Relaxed structures from a DFT study of Ni substituting for Si at the Σ5 (210)[001] symmetric tilt grain boundary in fluorite NiSi2

They can include metastable forms and reference structures, such as a clean host or a free molecule. Learned potentials proposed many of the starting structures, and made any amorphous part.

A periodic cell (Ni85Si167), relaxed in r2SCAN with the first 42 atoms held:
252
Lattice="10.7722 0 0 5.3861 12.0437 0 0 0 25.7388" pbc="T T T"
Si 12.147 4.046 0.102
Si 4.014 4.057 0.12
Ni 2.696 5.966 0.09
Si 9.455 10.068 0.102
Si 12.093 10.079 0.12
Ni 10.775 11.988 0.09
Si 9.263 4.115 0.163
Si 6.57 10.136 0.163
Si 6.797 3.93 0.279
Si 14.876 9.952 0.279
Ni 10.621 0.058 0.409
Ni 7.928 6.08 0.409
Si 1.195 1.73 1.262
Si 4.316 1.717 1.298
Si 9.155 1.817 1.287
Si 12.395 7.739 1.298
Si 6.462 7.84 1.287
Si 9.274 7.751 1.262
Ni 6.696 1.787 1.36
Ni 4.003 7.809 1.36
Ni 10.716 3.628 1.915
Ni 8.023 9.65 1.915
Ni 5.268 3.761 1.99
Ni 13.347 9.783 1.99
Si 3.988 5.501 23.761
Si 6.817 5.533 23.784
Si 9.336 5.643 23.813
Si 12.13 5.596 23.805
Si 12.068 11.523 23.761
Si 9.437 11.618 23.805
Si 14.896 11.555 23.784
Si 6.643 11.665 23.813
Ni 5.478 3.757 24.126
Ni 10.667 3.772 24.136
Ni 7.974 9.794 24.136
Ni 13.557 9.779 24.126
Si 9.615 1.795 24.716
Si 6.922 7.817 24.716
Si 6.573 1.77 24.83
Si 3.88 7.792 24.83
Si 2.765 2.062 25.245
Si 10.844 8.084 25.245
Si 12.14 5.444 2.308
Si 3.984 5.641 2.29
Si 9.447 11.466 2.305
Si 12.062 11.662 2.291
Si 6.721 5.473 2.424
Si 9.372 5.472 2.36
Si 6.677 11.492 2.363
Si 14.801 11.493 2.427
Ni 2.699 1.208 3.014
Ni 10.779 7.231 3.015
Ni 8.151 1.216 3.221
Ni 5.458 7.239 3.224
Si 6.715 2.992 3.597
Si 12.113 3.008 3.646
Si 9.418 9.029 3.65
Si 14.793 9.014 3.6
Si 4.009 3.027 3.692
Si 9.451 3.016 3.735
Si 6.761 9.037 3.74
Si 12.09 9.049 3.694
Ni 2.658 4.867 4.146
Ni 10.734 10.886 4.143
Ni 8.103 4.84 4.198
Ni 5.409 10.857 4.207
Si 1.384 0.584 4.837
Si 4.022 0.605 4.832
Si 9.464 6.607 4.839
Si 12.105 6.63 4.833
Si 6.728 0.575 4.875
Si 9.462 0.574 4.903
Si 4.037 6.601 4.883
Si 6.77 6.598 4.907
Ni 5.377 2.378 5.482
Ni 10.834 2.379 5.499
Ni 8.141 8.399 5.507
Ni 13.458 8.403 5.49
Si 4.032 4.216 5.986
Si 6.74 4.183 5.994
Si 9.453 4.2 6.008
Si 12.15 4.22 6.001
Si 6.757 10.215 6.021
Si 9.456 10.241 6.002
Si 12.104 10.236 5.988
Si 14.824 10.201 6.011
Ni 10.797 5.99 6.643
Ni 8.099 12.009 6.64
Ni 5.393 5.961 6.677
Ni 13.464 11.981 6.67
Si 9.441 1.727 7.243
Si 6.733 1.746 7.277
Si 1.38 1.752 7.265
Si 4.063 1.761 7.29
Si 6.756 7.749 7.264
Si 4.049 7.77 7.286
Si 9.457 7.773 7.277
Si 12.145 7.787 7.297
Ni 2.718 3.594 7.765
Ni 8.101 3.567 7.751
Ni 5.417 9.58 7.78
Ni 10.787 9.618 7.775
Si 9.448 5.352 8.425
Si 12.143 5.373 8.435
Si 6.763 11.372 8.435
Si 9.433 11.394 8.441
Si 4.08 5.341 8.505
Si 6.734 5.32 8.485
Si 14.813 11.338 8.47
Si 12.159 11.363 8.503
Ni 10.783 1.092 9.024
Ni 8.096 7.11 9.047
Ni 5.404 1.111 9.08
Ni 13.497 7.136 9.086
Si 9.451 2.91 9.524
Si 1.346 2.953 9.543
Si 6.762 2.934 9.636
Si 4.043 2.966 9.643
Si 6.765 8.923 9.577
Si 9.427 8.977 9.569
Si 12.138 8.989 9.631
Si 4.108 8.943 9.688
Ni 10.789 4.74 10.214
Ni 8.093 10.765 10.242
Ni 5.419 4.712 10.273
Ni 13.511 10.726 10.264
Si 6.719 0.413 10.948
Si 1.258 0.472 10.909
Si 4.097 0.514 10.899
Si 9.392 6.518 10.898
Si 12.173 6.533 10.889
Si 9.522 0.366 10.955
Si 6.843 6.388 10.98
Si 4.046 6.453 10.95
Ni 2.601 2.246 11.244
Ni 8.174 2.219 11.238
Ni 5.531 8.251 11.337
Ni 10.721 8.301 11.258
Si 9.282 4.156 11.802
Si 12.269 4.226 11.945
Si 6.598 10.226 11.885
Si 9.597 10.263 11.956
Si 5.339 3.982 12.411
Si 13.35 9.978 12.369
Ni 13.442 6.044 12.931
Ni 5.372 0.08 12.975
Si 4.045 1.987 12.995
Si 6.707 2.023 12.97
Si 9.514 1.956 13.041
Ni 8.296 5.889 12.961
Si 3.968 7.995 12.989
Si 12.139 7.961 13.016
Si 1.312 2.086 13.141
Si 9.344 8.087 13.132
Ni 0.076 0.068 13.21
Si 6.881 7.772 13.198
Si 9.653 4.222 14.149
Si 14.916 10.385 14.109
Ni 12.13 4.212 14.217
Si 3.735 4.305 14.186
Si 6.871 4.457 14.207
Ni 9.45 10.247 14.222
Si 6.864 10.255 14.192
Si 11.804 10.312 14.175
Ni 8.096 2.439 14.796
Ni 5.33 8.546 14.777
Ni 2.776 2.238 14.867
Ni 10.836 8.235 14.857
Si 4.074 0.378 15.153
Si 6.676 0.609 15.165
Si 9.426 0.582 15.236
Si 12.2 6.393 15.153
Ni 6.865 6.54 15.188
Si 4.167 6.614 15.219
Si 1.325 0.535 15.285
Si 9.239 6.565 15.294
Ni 5.264 4.722 15.924
Ni 13.4 10.862 15.879
Ni 10.668 4.839 16.062
Ni 7.987 10.807 16.066
Si 6.694 3.019 16.52
Si 12.1 3.047 16.457
Si 9.437 9.05 16.48
Si 12.121 9.001 16.542
Si 14.772 9.06 16.523
Si 4.019 2.962 16.579
Si 9.385 3.024 16.6
Si 6.702 8.924 16.551
Ni 5.389 1.135 17.023
Ni 13.495 7.175 17.006
Ni 10.729 1.179 17.056
Ni 8.116 7.271 17.217
Si 6.694 5.496 17.565
Si 4.027 5.403 17.713
Si 12.103 5.447 17.73
Si 9.409 11.438 17.734
Si 12.12 11.448 17.713
Si 14.753 11.455 17.693
Si 9.39 5.465 17.781
Si 6.686 11.448 17.753
Ni 2.653 3.628 18.366
Ni 8.008 3.657 18.351
Ni 5.313 9.667 18.358
Ni 10.798 9.669 18.367
Si 1.31 1.817 18.859
Si 4.03 1.801 18.854
Si 6.694 1.809 18.852
Si 9.389 1.836 18.867
Si 4.009 7.82 18.852
Si 12.132 7.822 18.851
Si 6.694 7.86 18.903
Si 9.445 7.874 18.921
Ni 2.682 0.048 19.536
Ni 8.06 0.047 19.509
Ni 5.359 6.053 19.493
Ni 10.79 6.071 19.562
Si 4.011 4.256 20.142
Si 6.694 4.281 20.106
Si 9.403 4.291 20.105
Si 6.707 10.298 20.108
Si 9.42 10.289 20.145
Si 14.777 10.296 20.132
Si 12.108 4.263 20.161
Si 12.108 10.286 20.158
Ni 5.363 2.424 20.629
Ni 10.732 2.448 20.628
Ni 13.454 8.446 20.637
Ni 8.05 8.486 20.662
Si 1.341 0.698 21.331
Si 6.722 0.652 21.304
Si 9.394 0.663 21.299
Si 4.033 6.665 21.302
Si 6.702 6.683 21.285
Si 9.424 6.723 21.335
Si 3.999 0.675 21.359
Si 12.096 6.695 21.372
Ni 8.067 4.927 21.893
Ni 5.373 10.946 21.898
Ni 10.757 10.928 21.946
Ni 2.685 4.899 21.953
Si 6.735 3.064 22.41
Si 9.389 3.1 22.409
Si 6.696 9.124 22.421
Si 14.821 9.077 22.422
Si 4.043 3.049 22.505
Si 12.075 3.087 22.502
Si 9.386 9.114 22.517
Si 12.12 9.075 22.505
Ni 2.652 1.31 23.132
Ni 8.064 1.271 23.111
Ni 5.376 7.289 23.109
Ni 10.735 7.333 23.134

A periodic cell (Ni85Si167), relaxed in r2SCAN with the first 42 atoms held:
252
Lattice="10.7722 0 0 5.3861 12.0437 0 0 0 25.7388" pbc="T T T"
Si 12.147 4.046 0.102
Si 4.014 4.057 0.12
Ni 2.696 5.966 0.09
Si 9.455 10.068 0.102
Si 12.093 10.079 0.12
Ni 10.775 11.988 0.09
Si 9.263 4.115 0.163
Si 6.57 10.136 0.163
Si 6.797 3.93 0.279
Si 14.876 9.952 0.279
Ni 10.621 0.058 0.409
Ni 7.928 6.08 0.409
Si 1.195 1.73 1.262
Si 4.316 1.717 1.298
Si 9.155 1.817 1.287
Si 12.395 7.739 1.298
Si 6.462 7.84 1.287
Si 9.274 7.751 1.262
Ni 6.696 1.787 1.36
Ni 4.003 7.809 1.36
Ni 10.716 3.628 1.915
Ni 8.023 9.65 1.915
Ni 5.268 3.761 1.99
Ni 13.347 9.783 1.99
Si 3.988 5.501 23.761
Si 6.817 5.533 23.784
Si 9.336 5.643 23.813
Si 12.13 5.596 23.805
Si 12.068 11.523 23.761
Si 9.437 11.618 23.805
Si 14.896 11.555 23.784
Si 6.643 11.665 23.813
Ni 5.478 3.757 24.126
Ni 10.667 3.772 24.136
Ni 7.974 9.794 24.136
Ni 13.557 9.779 24.126
Si 9.615 1.795 24.716
Si 6.922 7.817 24.716
Si 6.573 1.77 24.83
Si 3.88 7.792 24.83
Si 2.765 2.062 25.245
Si 10.844 8.084 25.245
Si 12.137 5.445 2.307
Si 3.983 5.641 2.291
Si 9.445 11.467 2.308
Si 12.061 11.662 2.291
Si 6.72 5.474 2.424
Si 9.37 5.472 2.36
Si 6.678 11.493 2.362
Si 14.8 11.494 2.427
Ni 2.698 1.209 3.014
Ni 10.777 7.231 3.015
Ni 8.15 1.217 3.224
Ni 5.458 7.24 3.223
Si 6.713 2.993 3.599
Si 12.111 3.008 3.648
Si 9.418 9.03 3.65
Si 14.793 9.016 3.598
Si 4.007 3.028 3.693
Si 9.451 3.017 3.737
Si 6.759 9.039 3.739
Si 12.087 9.052 3.692
Ni 2.654 4.868 4.144
Ni 10.733 10.888 4.145
Ni 8.1 4.841 4.2
Ni 5.409 10.861 4.206
Si 1.384 0.587 4.838
Si 4.021 0.607 4.832
Si 9.461 6.61 4.838
Si 12.101 6.631 4.834
Si 6.727 0.578 4.881
Si 9.461 0.576 4.907
Si 4.032 6.602 4.877
Si 6.768 6.601 4.907
Ni 5.373 2.381 5.486
Ni 10.833 2.381 5.503
Ni 8.14 8.403 5.508
Ni 13.454 8.407 5.482
Si 4.024 4.217 5.987
Si 6.736 4.185 5.996
Si 9.451 4.2 6.01
Si 12.148 4.223 6.003
Si 6.758 10.222 6.019
Si 9.456 10.246 6.005
Si 12.103 10.238 5.989
Si 14.822 10.204 6.007
Ni 10.791 5.993 6.642
Ni 8.102 12.016 6.642
Ni 5.382 5.965 6.672
Ni 13.465 11.982 6.677
Si 9.441 1.73 7.25
Si 6.733 1.747 7.28
Si 1.377 1.755 7.272
Si 4.066 1.767 7.301
Si 4.041 7.776 7.275
Si 6.746 7.753 7.257
Si 9.456 7.779 7.277
Si 12.138 7.794 7.288
Ni 2.711 3.601 7.775
Ni 8.098 3.565 7.751
Ni 5.414 9.586 7.774
Ni 10.79 9.624 7.778
Si 9.44 5.356 8.422
Si 12.13 5.379 8.44
Si 6.761 11.381 8.432
Si 9.437 11.402 8.446
Si 4.076 5.349 8.509
Si 6.731 5.32 8.467
Si 14.809 11.337 8.479
Si 12.165 11.361 8.516
Ni 10.78 1.095 9.034
Ni 8.083 7.114 9.038
Ni 5.418 1.114 9.091
Ni 13.482 7.147 9.067
Si 9.45 2.918 9.531
Si 1.341 2.961 9.555
Si 4.053 2.971 9.645
Si 6.756 8.936 9.568
Si 9.412 8.985 9.557
Si 6.78 2.936 9.651
Si 4.089 8.943 9.667
Si 12.12 8.99 9.652
Ni 10.768 4.747 10.221
Ni 8.094 10.776 10.239
Ni 5.432 4.718 10.267
Ni 13.517 10.716 10.286
Si 1.268 0.481 10.91
Si 4.107 0.518 10.909
Si 4.03 6.472 10.93
Si 9.349 6.511 10.916
Si 12.152 6.542 10.867
Si 6.737 0.413 10.957
Si 9.526 0.366 10.96
Si 6.825 6.395 10.967
Ni 2.612 2.244 11.243
Ni 8.202 2.238 11.267
Ni 5.493 8.26 11.311
Ni 10.676 8.292 11.257
Si 9.264 4.207 11.848
Si 12.247 4.211 11.938
Si 6.568 10.245 11.855
Si 9.6 10.279 11.964
Si 5.269 3.991 12.395
Si 13.469 9.897 12.39
Ni 13.404 6.004 12.808
Ni 5.391 0.08 12.989
Si 9.597 1.927 13.038
Si 4.066 2.008 12.996
Si 6.715 1.998 12.97
Si 12.152 7.948 12.993
Si 1.326 2.081 13.146
Si 4.028 7.861 13.112
Si 6.927 7.91 13.053
Si 9.37 8.104 13.147
Ni 8.234 5.93 13.204
Ni 5.542 12.035 13.221
Si 6.887 4.292 14.131
Si 11.862 10.304 14.144
Si 15.004 10.319 14.135
Si 9.662 4.219 14.179
Ni 12.146 4.227 14.22
Si 7.014 10.261 14.162
Ni 9.478 10.259 14.227
Si 3.772 4.444 14.255
Ni 8.159 2.382 14.784
Ni 5.562 8.528 14.78
Ni 2.821 2.285 14.864
Ni 10.892 8.258 14.852
Ni 3.913 6.599 15.118
Si 4.118 0.412 15.16
Si 9.488 0.532 15.221
Si 6.731 0.567 15.167
Si 12.325 6.421 15.169
Si 1.378 0.559 15.287
Si 6.658 6.578 15.252
Si 9.407 6.568 15.281
Ni 5.48 4.72 15.924
Ni 13.466 10.813 15.871
Ni 10.717 4.832 16.076
Ni 8.048 10.856 16.091
Si 4.036 8.906 16.435
Si 1.368 3.045 16.455
Si 6.784 2.98 16.534
Si 9.453 9.044 16.459
Si 4.104 2.986 16.558
Si 9.422 3.016 16.604
Si 6.74 9.047 16.618
Si 12.14 9.014 16.564
Ni 5.451 1.136 17.021
Ni 10.756 1.177 17.051
Ni 8.057 7.198 17.066
Ni 13.421 7.228 17.173
Si 4.051 5.467 17.564
Si 6.719 5.42 17.716
Si 12.148 11.411 17.695
Si 14.78 11.428 17.682
Si 9.402 5.448 17.77
Si 12.114 5.451 17.761
Si 6.706 11.464 17.763
Si 9.444 11.474 17.757
Ni 2.71 3.647 18.329
Ni 8.062 3.626 18.389
Ni 5.331 9.659 18.357
Ni 10.766 9.667 18.368
Si 1.343 1.845 18.849
Si 4.061 1.811 18.839
Si 6.722 1.795 18.867
Si 9.423 1.798 18.872
Si 4.012 7.837 18.895
Si 6.702 7.836 18.864
Si 12.104 7.842 18.911
Si 9.417 7.851 18.862
Ni 8.068 0.019 19.506
Ni 2.69 0.07 19.54
Ni 5.362 6.049 19.489
Ni 10.755 6.071 19.567
Si 4.022 4.264 20.126
Si 6.704 4.266 20.121
Si 9.417 4.281 20.135
Si 12.125 4.271 20.131
Si 6.718 10.313 20.109
Si 9.413 10.299 20.146
Si 14.786 10.274 20.127
Si 12.104 10.269 20.157
Ni 5.375 2.42 20.63
Ni 10.76 2.447 20.627
Ni 8.048 8.474 20.622
Ni 13.451 8.453 20.681
Si 6.729 0.642 21.301
Si 1.353 0.699 21.336
Si 9.407 0.658 21.292
Si 4.035 6.664 21.295
Si 6.704 6.68 21.288
Si 9.413 6.718 21.342
Si 4.006 0.679 21.363
Si 12.086 6.697 21.369
Ni 2.679 4.902 21.942
Ni 8.059 4.919 21.904
Ni 5.382 10.944 21.897
Ni 10.754 10.927 21.945
Si 6.737 3.051 22.421
Si 9.398 3.096 22.407
Si 6.703 9.118 22.408
Si 14.828 9.081 22.436
Si 4.045 3.056 22.494
Si 12.083 3.087 22.505
Si 9.384 9.11 22.504
Si 12.116 9.077 22.52
Ni 2.659 1.311 23.136
Ni 8.071 1.268 23.107
Ni 5.379 7.287 23.107
Ni 10.73 7.332 23.136

A periodic cell (Ni85Si167), relaxed in r2SCAN with the first 42 atoms held:
252
Lattice="10.7722 0 0 5.3861 12.0437 0 0 0 25.7388" pbc="T T T"
Si 12.147 4.046 0.102
Si 4.014 4.057 0.12
Ni 2.696 5.966 0.09
Si 9.455 10.068 0.102
Si 12.093 10.079 0.12
Ni 10.775 11.988 0.09
Si 9.263 4.115 0.163
Si 6.57 10.136 0.163
Si 6.797 3.93 0.279
Si 14.876 9.952 0.279
Ni 10.621 0.058 0.409
Ni 7.928 6.08 0.409
Si 1.195 1.73 1.262
Si 4.316 1.717 1.298
Si 9.155 1.817 1.287
Si 12.395 7.739 1.298
Si 6.462 7.84 1.287
Si 9.274 7.751 1.262
Ni 6.696 1.787 1.36
Ni 4.003 7.809 1.36
Ni 10.716 3.628 1.915
Ni 8.023 9.65 1.915
Ni 5.268 3.761 1.99
Ni 13.347 9.783 1.99
Si 3.988 5.501 23.761
Si 6.817 5.533 23.784
Si 9.336 5.643 23.813
Si 12.13 5.596 23.805
Si 12.068 11.523 23.761
Si 9.437 11.618 23.805
Si 14.896 11.555 23.784
Si 6.643 11.665 23.813
Ni 5.478 3.757 24.126
Ni 10.667 3.772 24.136
Ni 7.974 9.794 24.136
Ni 13.557 9.779 24.126
Si 9.615 1.795 24.716
Si 6.922 7.817 24.716
Si 6.573 1.77 24.83
Si 3.88 7.792 24.83
Si 2.765 2.062 25.245
Si 10.844 8.084 25.245
Si 12.138 5.443 2.311
Si 3.981 5.64 2.294
Si 9.441 11.47 2.307
Si 12.062 11.661 2.295
Si 6.724 5.472 2.425
Si 9.373 5.472 2.357
Si 6.677 11.496 2.359
Si 14.797 11.496 2.426
Ni 2.693 1.214 3.013
Ni 10.777 7.228 3.017
Ni 8.148 1.219 3.226
Ni 5.461 7.238 3.219
Si 6.712 2.995 3.603
Si 9.42 9.03 3.647
Si 14.798 9.018 3.585
Si 4.001 3.033 3.694
Si 9.456 3.015 3.741
Si 12.107 3.015 3.66
Si 6.757 9.04 3.736
Si 12.077 9.056 3.679
Ni 10.729 10.891 4.145
Ni 8.114 4.837 4.197
Ni 2.651 4.868 4.155
Ni 5.408 10.865 4.201
Si 1.379 0.595 4.839
Si 4.017 0.613 4.828
Si 9.466 6.608 4.845
Si 12.099 6.63 4.847
Si 6.719 0.581 4.881
Si 9.457 0.581 4.91
Si 4.031 6.605 4.871
Si 6.783 6.599 4.893
Ni 13.451 8.421 5.444
Ni 5.36 2.382 5.485
Ni 10.829 2.383 5.514
Ni 8.144 8.406 5.501
Si 4.017 4.223 6.004
Si 6.733 4.18 5.981
Si 9.449 4.203 6.026
Si 12.142 4.237 6.038
Si 6.772 10.237 6.004
Si 12.099 10.234 5.993
Si 14.813 10.21 5.995
Si 9.45 10.255 6.002
Ni 5.405 5.963 6.647
Ni 8.102 12.036 6.638
Ni 10.795 5.994 6.661
Ni 13.454 11.985 6.675
Si 4.072 7.797 7.211
Si 6.751 7.756 7.247
Si 6.711 1.739 7.284
Si 9.424 1.736 7.253
Si 1.369 1.772 7.291
Si 4.05 1.788 7.305
Si 9.462 7.778 7.277
Si 12.133 7.805 7.264
Ni 8.066 3.56 7.746
Ni 5.429 9.606 7.739
Ni 2.697 3.621 7.802
Ni 10.778 9.627 7.776
Si 9.43 5.353 8.419
Si 6.747 11.399 8.414
Si 9.422 11.406 8.441
Si 6.725 5.332 8.469
Si 4.075 5.373 8.483
Si 12.147 11.343 8.522
Si 14.797 11.329 8.467
Si 12.123 5.442 8.594
Ni 13.553 7.213 8.935
Ni 10.756 1.086 9.032
Ni 8.091 7.13 9.034
Ni 5.391 1.115 9.091
Si 9.399 2.893 9.541
Si 6.75 8.945 9.54
Si 9.393 9.017 9.543
Si 6.742 2.947 9.646
Si 12.07 2.981 9.575
Si 4.097 8.958 9.627
Si 4.027 2.99 9.65
Si 12.14 8.878 9.704
Ni 10.651 4.671 10.218
Ni 8.047 10.804 10.23
Ni 5.403 4.745 10.27
Ni 13.498 10.713 10.271
Si 9.488 0.378 10.938
Si 1.242 0.515 10.922
Si 4.061 0.535 10.892
Si 3.881 6.448 10.906
Si 6.859 6.388 10.946
Si 9.434 6.506 10.891
Ni 12.321 6.462 10.946
Si 6.695 0.387 10.952
Ni 8.131 2.216 11.274
Ni 2.588 2.288 11.261
Ni 5.492 8.245 11.268
Ni 10.596 8.363 11.262
Si 9.144 4.213 11.837
Si 6.532 10.247 11.842
Si 12.266 4.393 11.916
Si 9.534 10.292 11.957
Si 5.263 3.976 12.365
Si 13.377 9.924 12.361
Si 12.141 7.866 12.853
Ni 5.356 0.057 12.983
Si 9.553 1.915 13.026
Si 4.046 1.967 12.992
Si 6.668 1.973 12.973
Si 6.89 7.901 13.032
Si 4.022 7.98 12.971
Si 1.275 2.149 13.13
Si 9.328 8.094 13.136
Ni 2.773 6.082 13.24
Ni 5.518 12.021 13.233
Ni 8.227 5.916 13.293
Si 9.734 4.176 14.134
Si 6.847 4.275 14.125
Si 7.001 10.225 14.149
Si 11.837 10.287 14.133
Si 14.963 10.311 14.11
Ni 12.131 4.207 14.214
Si 3.78 4.253 14.219
Ni 9.447 10.238 14.229
Ni 8.113 2.383 14.786
Ni 10.888 8.256 14.809
Ni 5.464 8.431 14.786
Ni 2.799 2.239 14.868
Si 4.089 0.37 15.161
Si 6.701 0.549 15.163
Si 9.467 0.54 15.213
Si 12.168 6.412 15.191
Si 4.039 6.609 15.2
Si 6.782 6.557 15.226
Si 1.343 0.537 15.272
Si 9.44 6.555 15.284
Ni 5.376 4.802 15.902
Ni 13.457 10.816 15.871
Ni 10.7 4.796 16.095
Ni 8.006 10.825 16.089
Si 9.446 9.035 16.434
Si 1.356 3.015 16.469
Si 6.739 3.005 16.523
Si 4.048 9.023 16.507
Si 12.148 8.985 16.523
Si 4.065 2.98 16.567
Si 9.389 2.999 16.598
Si 6.714 9.024 16.611
Ni 5.423 1.148 17.012
Ni 13.505 7.172 17.033
Ni 10.738 1.169 17.056
Ni 8.059 7.193 17.063
Si 4.051 5.406 17.706
Si 6.701 5.425 17.71
Si 12.129 5.433 17.74
Si 12.137 11.424 17.688
Si 14.768 11.444 17.697
Si 9.43 11.456 17.738
Si 9.388 5.436 17.771
Si 6.693 11.459 17.767
Ni 10.783 9.647 18.329
Ni 2.702 3.627 18.356
Ni 8.021 3.632 18.378
Ni 5.322 9.657 18.37
Si 1.331 1.826 18.857
Si 4.056 1.794 18.857
Si 6.703 1.791 18.868
Si 9.4 1.81 18.872
Si 4.011 7.818 18.876
Si 6.708 7.837 18.872
Si 12.135 7.824 18.853
Si 9.418 7.85 18.857
Ni 8.055 0.022 19.505
Ni 2.692 0.051 19.538
Ni 5.367 6.046 19.511
Ni 10.777 6.073 19.537
Si 6.703 4.26 20.139
Si 9.413 4.284 20.118
Si 12.118 4.263 20.147
Si 6.715 10.306 20.115
Si 9.427 10.284 20.133
Si 12.095 10.266 20.147
Si 14.781 10.282 20.136
Si 4.02 4.247 20.16
Ni 5.371 2.416 20.642
Ni 10.746 2.444 20.624
Ni 13.448 8.44 20.646
Ni 8.055 8.471 20.622
Si 6.727 0.639 21.306
Si 1.349 0.695 21.334
Si 9.398 0.656 21.294
Si 4.032 6.663 21.308
Si 6.709 6.681 21.297
Si 9.429 6.72 21.33
Si 4.003 0.671 21.366
Si 12.084 6.694 21.366
Ni 2.677 4.9 21.95
Ni 8.073 4.924 21.9
Ni 5.378 10.944 21.901
Ni 10.755 10.921 21.942
Si 6.743 3.055 22.425
Si 9.397 3.095 22.408
Si 6.705 9.118 22.408
Si 14.82 9.077 22.425
Si 4.041 3.048 22.51
Si 12.077 3.084 22.506
Si 9.384 9.107 22.505
Si 12.12 9.072 22.508
Ni 2.654 1.309 23.136
Ni 8.07 1.267 23.11
Ni 5.377 7.29 23.11
Ni 10.732 7.331 23.135
